Relaxed crystal structures

Ta2Si2C5 (P-3m1), relaxed in r2SCAN:
{"group": "P-3m1", "cell": {"a": 3.135, "c": 11.564}, "sites": [["C", "1a", 0, 0, 0], ["Ta", "2d", "1/3", "2/3", 0.116], ["C", "2d", "2/3", "1/3", 0.2143], ["Si", "2d", "2/3", "1/3", 0.3719], ["C", "2c", 0, 0, 0.4316]]}

SiC (P-3m1), relaxed in r2SCAN:
{"group": "P-3m1", "cell": {"a": 3.082, "c": 10.366}, "sites": [["C", "2c", 0, 0, 0.0784], ["Si", "2d", "1/3", "2/3", 0.1412], ["C", "2d", "1/3", "2/3", 0.3237], ["Si", "2c", 0, 0, 0.3853]]}

Ta7CuC8 (Fm-3m), relaxed in r2SCAN:
{"group": "Fm-3m", "cell": {"a": 8.915}, "sites": [["Cu", "4a", 0, 0, 0], ["Ta", "4b", 0.5, 0.5, 0.5], ["Ta", "24d", 0, 0.25, 0.25], ["C", "24e", 0.2543, 0, 0], ["C", "8c", 0.25, 0.25, 0.25]]}

Hf2Al4Si2C7 (R-3m), relaxed in r2SCAN:
{"group": "R-3m", "cell": {"a": 3.257, "c": 56.014}, "sites": [["C", "3a", 0, 0, 0], ["Hf", "6c", 0, 0, 0.3573], ["C", "6c", 0, 0, 0.2846], ["Al", "6c", 0, 0, 0.065], ["C", "6c", 0, 0, 0.1003], ["Si", "6c", 0, 0, 0.2226], ["C", "6c", 0, 0, 0.1893], ["Al", "6c", 0, 0, 0.1501]]}

Al3Si7C8N2 (P-4m2), relaxed in r2SCAN:
{"group": "P-4m2", "cell": {"a": 3.08, "c": 22.228}, "sites": [["Al", "1a", 0, 0, 0], ["N", "2g", 0, 0.5, 0.0493], ["Al", "2f", 0.5, 0.5, 0.099], ["C", "2g", 0, 0.5, 0.8423], ["Si", "2e", 0, 0, 0.2045], ["C", "2g", 0, 0.5, 0.2553], ["Si", "2f", 0.5, 0.5, 0.3038], ["C", "2g", 0, 0.5, 0.6469], ["Si", "2e", 0, 0, 0.4019], ["C", "2g", 0, 0.5, 0.451], ["Si", "1c", 0.5, 0.5, 0.5]]}

Nb4Al4Si2C9 (P-3m1), relaxed in r2SCAN:
{"group": "P-3m1", "cell": {"a": 3.21, "c": 23.63}, "sites": [["C", "1a", 0, 0, 0], ["Nb", "2d", "1/3", "2/3", 0.0562], ["C", "2d", "2/3", "1/3", 0.1083], ["Nb", "2c", 0, 0, 0.1605], ["C", "2d", "1/3", "2/3", 0.22], ["Al", "2d", "2/3", "1/3", 0.2586], ["C", "2d", "2/3", "1/3", 0.3417], ["Si", "2d", "1/3", "2/3", 0.367], ["C", "2d", "1/3", "2/3", 0.4458], ["Al", "2d", "2/3", "1/3", 0.4607]]}

Nb4Al4Si2C9 (P-3m1), relaxed in PBEsol:
{"group": "P-3m1", "cell": {"a": 3.199, "c": 23.55}, "sites": [["C", "1a", 0, 0, 0], ["Nb", "2d", "1/3", "2/3", 0.0557], ["C", "2d", "2/3", "1/3", 0.1076], ["Nb", "2c", 0, 0, 0.1595], ["C", "2d", "1/3", "2/3", 0.2185], ["Al", "2d", "2/3", "1/3", 0.2574], ["C", "2d", "2/3", "1/3", 0.341], ["Si", "2d", "1/3", "2/3", 0.3661], ["C", "2d", "1/3", "2/3", 0.4453], ["Al", "2d", "2/3", "1/3", 0.4605]]}

Ti2Nb2Al4Si2C9 (P-3m1), relaxed in r2SCAN:
{"group": "P-3m1", "cell": {"a": 3.187, "c": 23.452}, "sites": [["C", "1a", 0, 0, 0], ["Nb", "2d", "1/3", "2/3", 0.0552], ["C", "2d", "2/3", "1/3", 0.1099], ["Ti", "2c", 0, 0, 0.162], ["C", "2d", "1/3", "2/3", 0.217], ["Al", "2d", "2/3", "1/3", 0.2559], ["C", "2d", "2/3", "1/3", 0.3401], ["Si", "2d", "1/3", "2/3", 0.3653], ["C", "2d", "1/3", "2/3", 0.4451], ["Al", "2d", "2/3", "1/3", 0.4602]]}

Ta4Al4Si2C9 (P-3m1), relaxed in r2SCAN:
{"group": "P-3m1", "cell": {"a": 3.202, "c": 23.583}, "sites": [["C", "1a", 0, 0, 0], ["Ta", "2d", "1/3", "2/3", 0.0559], ["C", "2d", "2/3", "1/3", 0.1079], ["Ta", "2c", 0, 0, 0.1597], ["C", "2d", "1/3", "2/3", 0.2188], ["Al", "2d", "2/3", "1/3", 0.2582], ["C", "2d", "2/3", "1/3", 0.3412], ["Si", "2d", "1/3", "2/3", 0.3668], ["C", "2d", "1/3", "2/3", 0.4456], ["Al", "2d", "2/3", "1/3", 0.4606]]}

Nb4Al4Si4C11 (R-3m), relaxed in r2SCAN:
{"group": "R-3m", "cell": {"a": 3.187, "c": 86.153}, "sites": [["C", "3a", 0, 0, 0], ["Nb", "6c", 0, 0, 0.3178], ["C", "6c", 0, 0, 0.3632], ["Nb", "6c", 0, 0, 0.0442], ["C", "6c", 0, 0, 0.2727], ["Al", "6c", 0, 0, 0.4046], ["C", "6c", 0, 0, 0.4274], ["Si", "6c", 0, 0, 0.2325], ["C", "6c", 0, 0, 0.2104], ["Si", "6c", 0, 0, 0.1301], ["C", "6c", 0, 0, 0.1517], ["Al", "6c", 0, 0, 0.1774]]}

Al2Si8C7N3 (P-4m2), relaxed in r2SCAN:
{"group": "P-4m2", "cell": {"a": 3.072, "c": 21.639}, "sites": [["N", "1a", 0, 0, 0], ["Al", "2g", 0, 0.5, 0.05], ["N", "2f", 0.5, 0.5, 0.1022], ["Si", "2g", 0, 0.5, 0.85], ["C", "2e", 0, 0, 0.1975], ["Si", "2g", 0, 0.5, 0.2491], ["C", "2f", 0.5, 0.5, 0.2982], ["Si", "2g", 0, 0.5, 0.6508], ["C", "2e", 0, 0, 0.3991], ["Si", "2g", 0, 0.5, 0.4497], ["C", "1c", 0.5, 0.5, 0.5]]}

Al3Si11C10N4 (P-4m2), relaxed in PBEsol:
{"group": "P-4m2", "cell": {"a": 3.074, "c": 30.42}, "sites": [["Al", "1a", 0, 0, 0], ["N", "2g", 0, 0.5, 0.0364], ["Al", "2f", 0.5, 0.5, 0.0716], ["N", "2g", 0, 0.5, 0.8907], ["Si", "2e", 0, 0, 0.1434], ["C", "2g", 0, 0.5, 0.1771], ["Si", "2f", 0.5, 0.5, 0.2138], ["C", "2g", 0, 0.5, 0.7512], ["Si", "2e", 0, 0, 0.2851], ["C", "2g", 0, 0.5, 0.3206], ["Si", "2f", 0.5, 0.5, 0.3567], ["C", "2g", 0, 0.5, 0.6077], ["Si", "2e", 0, 0, 0.4283], ["C", "2g", 0, 0.5, 0.4641], ["Si", "1c", 0.5, 0.5, 0.5]]}

Nb4Al4Si4C11 (P3m1), relaxed in r2SCAN:
{"group": "P3m1", "cell": {"a": 3.187, "c": 28.718}, "sites": [["C", "1a", 0, 0, 0], ["Nb", "1b", "1/3", "2/3", 0.0464], ["C", "1c", "2/3", "1/3", 0.0895], ["Nb", "1a", 0, 0, 0.1326], ["C", "1b", "1/3", "2/3", 0.1817], ["Al", "1c", "2/3", "1/3", 0.2137], ["C", "1c", "2/3", "1/3", 0.2822], ["Si", "1b", "1/3", "2/3", 0.3025], ["C", "1b", "1/3", "2/3", 0.3685], ["Si", "1a", 0, 0, 0.3898], ["C", "1a", 0, 0, 0.456], ["Si", "1b", "1/3", "2/3", 0.477], ["C", "1b", "1/3", "2/3", 0.5429], ["Si", "1c", "2/3", "1/3", 0.5646], ["C", "1c", "2/3", "1/3", 0.6294], ["Al", "1b", "1/3", "2/3", 0.6421], ["Al", "1c", "2/3", "1/3", 0.7069], ["C", "1b", "1/3", "2/3", 0.7193], ["Al", "1b", "1/3", "2/3", 0.7861], ["C", "1c", "2/3", "1/3", 0.8185], ["Nb", "1a", 0, 0, 0.8674], ["C", "1b", "1/3", "2/3", 0.9105], ["Nb", "1c", "2/3", "1/3", 0.9536]]}

Nb4Al4Si7C14 (P3m1), relaxed in r2SCAN:
{"group": "P3m1", "cell": {"a": 3.162, "c": 36.48}, "sites": [["C", "1a", 0, 0, 0], ["Nb", "1b", "1/3", "2/3", 0.0396], ["C", "1c", "2/3", "1/3", 0.073], ["Nb", "1a", 0, 0, 0.1072], ["C", "1b", "1/3", "2/3", 0.1459], ["Al", "1c", "2/3", "1/3", 0.1714], ["C", "1c", "2/3", "1/3", 0.2252], ["Si", "1b", "1/3", "2/3", 0.2414], ["C", "1b", "1/3", "2/3", 0.2934], ["Si", "1a", 0, 0, 0.3101], ["C", "1a", 0, 0, 0.362], ["Si", "1c", "2/3", "1/3", 0.3788], ["C", "1c", "2/3", "1/3", 0.4306], ["Si", "1b", "1/3", "2/3", 0.4474], ["C", "1b", "1/3", "2/3", 0.4992], ["Si", "1a", 0, 0, 0.516], ["C", "1a", 0, 0, 0.5679], ["Si", "1c", "2/3", "1/3", 0.5846], ["C", "1c", "2/3", "1/3", 0.6364], ["Si", "1b", "1/3", "2/3", 0.6537], ["C", "1b", "1/3", "2/3", 0.7046], ["Al", "1c", "2/3", "1/3", 0.7149], ["Al", "1b", "1/3", "2/3", 0.766], ["C", "1c", "2/3", "1/3", 0.7759], ["Al", "1c", "2/3", "1/3", 0.8285], ["C", "1b", "1/3", "2/3", 0.8542], ["Nb", "1a", 0, 0, 0.8928], ["C", "1c", "2/3", "1/3", 0.927], ["Nb", "1b", "1/3", "2/3", 0.9603]]}
